Relaxed structures from a DFT study of these cases:
- C in place of one Si atom in the top plane of the Co/Si-terminated CoSi2(110) surface
- C in place of one Si atom 1.9 Å below the Co/Si-terminated CoSi2(110) surface
- C in place of one Si atom 3.8 Å below the Co/Si-terminated CoSi2(110) surface

They can include metastable forms, forms that only their symmetry keeps from distorting, and reference structures, such as a clean host or a free molecule. Many lattices were held, and may come from another functional. Learned potentials proposed many of the starting structures, and made any amorphous part.

A slab (1 C, 24 Co and 47 Si atoms), relaxed in rev-vdW-DF2 with the first 24 atoms held:
72
Lattice="9.2596 0 0 -3.0865 8.73 0 0 0 23" pbc="T T F"
Si 0.772 1.091 5.5
Co 3.086 1.091 5.5
Si 5.401 1.091 5.5
Co 0 3.274 5.5
Si 2.315 3.274 5.5
Si 6.945 3.274 5.5
Si -0.772 5.456 5.5
Si 3.858 5.456 5.5
Co 6.173 5.456 5.5
Si 0.772 7.639 5.5
Co 3.086 7.639 5.5
Si 5.402 7.639 5.5
Co 0 0 7.39
Si 2.315 0 7.39
Si 6.945 0 7.39
Si -0.772 2.183 7.39
Si 3.858 2.183 7.39
Co 6.173 2.183 7.39
Si 0.772 4.365 7.39
Co 3.087 4.365 7.39
Si 5.401 4.365 7.39
Si -2.315 6.548 7.39
Co 0 6.548 7.39
Si 2.315 6.548 7.39
Si 0.784 1.102 9.274
Co 3.105 1.095 9.292
Si 5.429 1.099 9.307
Co -0.007 3.275 9.338
Si 2.316 3.269 9.278
Si 6.937 3.275 9.282
Si 3.839 5.436 9.298
Si -0.789 5.451 9.253
Co 6.153 5.472 9.276
Co 3.104 7.633 9.281
Si 0.794 7.651 9.257
Si 5.411 7.678 9.305
Si 5.37 4.327 11.125
Co -0.003 6.548 11.103
Si 2.322 6.516 11.145
Si -2.34 6.626 11.114
Si 2.333 0 11.169
Co 0.024 0.105 11.214
Si 3.885 2.132 11.206
Co 6.218 2.187 11.212
Co 3.058 4.301 11.202
Si 0.768 4.361 11.219
Si 3.876 8.727 11.168
Si -0.736 2.261 11.3
Si -0.909 5.494 12.874
Co 6.133 5.456 12.923
Co 3.091 7.61 13.014
Co 3.091 0.999 13.118
Si 5.431 1.069 13.105
Si 2.374 3.231 13.132
Si 6.95 3.285 13.131
Si 3.875 5.425 13.08
Si 0.798 7.537 13.057
Si 5.415 7.632 13.066
Si 0.785 1.15 13.153
Co 0.119 3.554 13.452
C 1.3 4.527 14.563
Co 0.129 6.035 14.73
Si 8.453 2.042 14.932
Si 3.901 2.163 14.935
Si 5.482 4.399 14.943
Si 2.382 6.503 14.906
Si -0.752 8.395 14.878
Co -3.042 8.64 14.92
Si 3.866 8.672 14.937
Co 6.195 2.158 14.96
Co 3.113 4.341 14.958
Si 6.972 6.401 14.961

A slab (1 C, 24 Co and 47 Si atoms), relaxed in rev-vdW-DF2 with the first 24 atoms held:
72
Lattice="9.2596 0 0 -3.0865 8.73 0 0 0 23" pbc="T T F"
Si 0.772 1.091 5.5
Co 3.086 1.091 5.5
Si 5.401 1.091 5.5
Co 0 3.274 5.5
Si 2.315 3.274 5.5
Si 6.945 3.274 5.5
Si -0.772 5.456 5.5
Si 3.858 5.456 5.5
Co 6.173 5.456 5.5
Si 0.772 7.639 5.5
Co 3.086 7.639 5.5
Si 5.402 7.639 5.5
Co 0 0 7.39
Si 2.315 0 7.39
Si 6.945 0 7.39
Si -0.772 2.183 7.39
Si 3.858 2.183 7.39
Co 6.173 2.183 7.39
Si 0.772 4.365 7.39
Co 3.087 4.365 7.39
Si 5.401 4.365 7.39
Si -2.315 6.548 7.39
Co 0 6.548 7.39
Si 2.315 6.548 7.39
Si 0.782 1.084 9.273
Co 3.109 1.083 9.288
Si 5.435 1.11 9.314
Si 2.317 3.259 9.253
Si 6.934 3.281 9.273
Si -0.786 5.454 9.253
Si 3.841 5.453 9.285
Co 6.158 5.474 9.287
Si 0.774 7.622 9.285
Co 3.09 7.644 9.282
Si 5.407 7.676 9.314
Co 0.005 3.28 9.351
Si 5.359 4.358 11.143
Si 2.293 6.517 11.14
Si -0.763 8.688 11.143
Co 0.014 0.079 11.236
Si -0.765 2.192 11.198
Si 3.917 2.154 11.16
Co 6.243 2.222 11.236
Co 3.043 4.318 11.154
Co -0.03 6.49 11.154
Si 6.898 6.593 11.16
Si 3.857 8.728 11.164
Si 0.751 4.336 11.306
Co 3.093 1.026 13.001
Si 2.404 3.166 13.006
Co 6.109 5.441 13.001
Si -0.903 5.504 13.006
Co 3.067 7.611 12.997
Si 5.411 1.079 13.098
Si 3.823 5.432 13.061
Si 0.76 7.598 13.061
Si 5.386 7.644 13.098
Si 0.78 1.155 13.16
Si 7.002 3.304 13.16
Co 0.378 3.809 13.865
Co 9.245 0 14.942
Si 8.464 2.149 14.919
Co 6.177 2.169 14.942
Co 2.914 4.298 14.854
Si 5.304 4.332 14.907
Co -0.006 6.363 14.854
Si -0.771 8.627 14.907
Si 3.846 2.124 14.952
C 1.235 5.021 15.005
Si 6.892 6.517 14.953
Si 2.367 6.622 14.963
Si 3.818 8.675 14.964

A slab (1 C, 24 Co and 47 Si atoms), relaxed in rev-vdW-DF2 with the first 24 atoms held:
72
Lattice="9.2596 0 0 -3.0865 8.73 0 0 0 23" pbc="T T F"
Si 0.772 1.091 5.5
Co 3.086 1.091 5.5
Si 5.401 1.091 5.5
Co 0 3.274 5.5
Si 2.315 3.274 5.5
Si 6.945 3.274 5.5
Si -0.772 5.456 5.5
Si 3.858 5.456 5.5
Co 6.173 5.456 5.5
Si 0.772 7.639 5.5
Co 3.086 7.639 5.5
Si 5.402 7.639 5.5
Co 0 0 7.39
Si 2.315 0 7.39
Si 6.945 0 7.39
Si -0.772 2.183 7.39
Si 3.858 2.183 7.39
Co 6.173 2.183 7.39
Si 0.772 4.365 7.39
Co 3.087 4.365 7.39
Si 5.401 4.365 7.39
Si -2.315 6.548 7.39
Co 0 6.548 7.39
Si 2.315 6.548 7.39
Si 0.771 1.091 9.278
Co 3.091 1.075 9.276
Si 5.394 1.091 9.277
Co -0.016 3.275 9.273
Si 2.313 3.27 9.28
Si 6.912 3.285 9.281
Si -0.768 5.45 9.278
Si 3.855 5.451 9.289
Co 6.175 5.484 9.302
Si 0.791 7.611 9.284
Co 3.11 7.649 9.302
Si 5.426 7.675 9.328
Si 8.409 2.193 11.083
Si -0.74 8.664 11.094
Si 6.94 0.008 11.173
Si 3.811 2.157 11.189
Co 6.112 2.182 11.199
Si 0.767 4.307 11.189
Co 3.086 4.361 11.189
Si 5.405 4.383 11.188
Si -2.303 6.548 11.173
Co 0.02 6.489 11.203
Si 2.333 6.554 11.188
Co 0.07 0.106 11.302
C 0.986 1.358 12.539
Co 2.807 1.039 13.016
Co 0.059 2.968 13.007
Si 5.363 7.574 12.971
Si 5.261 1.1 13.098
Si 2.332 3.286 13.086
Si 6.956 3.251 13.09
Si -0.707 5.316 13.097
Si 3.85 5.436 13.089
Co 6.199 5.463 13.117
Si 0.758 7.634 13.092
Co 3.096 7.659 13.118
Co 0.367 0.502 14.058
Si 7.25 0.226 14.655
Si -2.191 6.902 14.654
Co 6.148 2.181 14.93
Si 0.724 4.259 14.949
Si 5.318 4.285 14.861
Si 2.279 6.435 14.861
Co 0.018 6.509 14.929
Si 3.791 2.096 14.954
Co 3.056 4.312 14.95
Si -0.812 2.31 15.084
Si -0.623 8.723 15.09

A slab (1 C, 24 Co and 47 Si atoms), relaxed in rev-vdW-DF2 with the first 24 atoms held:
72
Lattice="9.2596 0 0 -3.0865 8.73 0 0 0 23" pbc="T T F"
Si 0.772 1.091 5.5
Co 3.086 1.091 5.5
Si 5.401 1.091 5.5
Co 0 3.274 5.5
Si 2.315 3.274 5.5
Si 6.945 3.274 5.5
Si -0.772 5.456 5.5
Si 3.858 5.456 5.5
Co 6.173 5.456 5.5
Si 0.772 7.639 5.5
Co 3.086 7.639 5.5
Si 5.402 7.639 5.5
Co 0 0 7.39
Si 2.315 0 7.39
Si 6.945 0 7.39
Si -0.772 2.183 7.39
Si 3.858 2.183 7.39
Co 6.173 2.183 7.39
Si 0.772 4.365 7.39
Co 3.087 4.365 7.39
Si 5.401 4.365 7.39
Si -2.315 6.548 7.39
Co 0 6.548 7.39
Si 2.315 6.548 7.39
Si -0.738 5.413 9.222
Si 5.346 7.655 9.216
Si 0.758 1.035 9.313
Co 3.079 1.081 9.283
Si 5.394 1.085 9.271
Co -0.01 3.22 9.3
Si 2.312 3.265 9.271
Si 6.929 3.292 9.263
Si 3.88 5.446 9.263
Si 0.725 7.607 9.313
Co 3.04 7.611 9.3
Co 6.252 5.569 9.481
C -2.123 6.803 10.724
Si 2.327 0.013 11.149
Co 6.192 2.168 11.147
Si 5.341 4.277 11.149
Si 0.767 4.367 11.145
Co 3.069 4.376 11.149
Si 3.865 8.724 11.146
Si 8.523 2.045 11.165
Si 3.855 2.174 11.152
Co -0.27 6.499 11.191
Si 2.178 6.534 11.167
Co 6.222 8.448 11.186
Co 6.505 5.916 12.238
Co 3.084 1.083 13.012
Co 0.025 3.221 12.983
Si 6.986 3.313 12.983
Si 3.883 5.505 12.986
Co 3.035 7.642 12.985
Si 0.773 1.039 13.087
Si 5.403 1.098 13.065
Si 2.326 3.274 13.067
Si -0.685 5.381 13.15
Si 0.729 7.62 13.091
Si 5.308 7.69 13.147
Si 6.909 6.492 14.719
Co 6.196 2.291 14.832
Co 3.184 4.419 14.835
Si 5.498 4.497 14.757
Si 6.885 0.036 14.948
Si -0.726 2.184 14.941
Si 3.873 2.198 14.89
Si 0.827 4.314 14.949
Co -0.023 6.527 14.946
Si 2.307 6.588 14.944
Co 6.167 8.698 14.942
Si 2.338 0.028 14.956
